Relaxed crystal structures

V6OsGe (Pm-3), relaxed in r2SCAN:
{"group": "Pm-3", "cell": {"a": 4.746}, "sites": [["V", "6f", 0.2468, 0, 0.5], ["Os", "1a", 0, 0, 0], ["Ge", "1b", 0.5, 0.5, 0.5]]}

V3OsSi4 (R3), relaxed in r2SCAN:
{"group": "R3", "cell": {"a": 6.645, "c": 8.181}, "sites": [["Os", "3a", 0, 0, 0.137], ["V", "9b", 0.353, 0.438, 0.2907], ["Si", "3a", 0, 0, 0.851], ["Si", "9b", 0.2954, 0.8905, 0.0558]]}

V2OsSi2 (P4/mbm), relaxed in r2SCAN:
{"group": "P4/mbm", "cell": {"a": 6.319, "c": 3.228}, "sites": [["Os", "2a", 0, 0, 0], ["V", "4h", 0.1662, 0.6662, 0.5], ["Si", "4g", 0.3687, 0.8687, 0]]}

V2OsSi (F-43m), relaxed in r2SCAN:
{"group": "F-43m", "cell": {"a": 5.943}, "sites": [["V", "4a", 0, 0, 0], ["V", "4c", 0.25, 0.25, 0.25], ["Os", "4b", 0.5, 0.5, 0.5], ["Si", "4d", 0.75, 0.75, 0.75]]}

V4OsSi3 (P-4m2), relaxed in r2SCAN:
{"group": "P-4m2", "cell": {"a": 4.671, "c": 4.667}, "sites": [["Os", "1a", 0, 0, 0], ["Si", "1d", 0, 0, 0.5], ["V", "4k", 0.2569, 0.5, 0.2555], ["Si", "2g", 0, 0.5, 0.7538]]}

V2OsSi (Ama2), relaxed in r2SCAN:
{"group": "Ama2", "cell": {"a": 4.59, "b": 6.724, "c": 6.672}, "sites": [["V", "4a", 0, 0, 0], ["V", "4b", 0.25, 0.1185, 0.3762], ["Os", "4b", 0.25, 0.3667, 0.1243], ["Si", "4b", 0.25, 0.2521, 0.7467]]}

LiV2Os (F-43m), relaxed in r2SCAN:
{"group": "F-43m", "cell": {"a": 5.925}, "sites": [["V", "4a", 0, 0, 0], ["V", "4c", 0.25, 0.25, 0.25], ["Os", "4b", 0.5, 0.5, 0.5], ["Li", "4d", 0.75, 0.75, 0.75]]}

LiV2Os (Fm-3m), relaxed in r2SCAN:
{"group": "Fm-3m", "cell": {"a": 6.007}, "sites": [["Os", "4a", 0, 0, 0], ["Li", "4b", 0.5, 0.5, 0.5], ["V", "8c", 0.25, 0.25, 0.25]]}

Li2V5Os (P-4m2), relaxed in r2SCAN:
{"group": "P-4m2", "cell": {"a": 4.657, "c": 4.834}, "sites": [["Os", "1a", 0, 0, 0], ["V", "1d", 0, 0, 0.5], ["V", "4k", 0.2496, 0.5, 0.2306], ["Li", "2g", 0, 0.5, 0.7426]]}

Li2V3Os3 (R32), relaxed in r2SCAN:
{"group": "R32", "cell": {"a": 6.596, "c": 8.13}, "sites": [["Li", "6c", 0, 0, 0.2496], ["V", "9d", 0.253, 0, 0], ["Os", "9e", 0.7482, 0, 0.5]]}
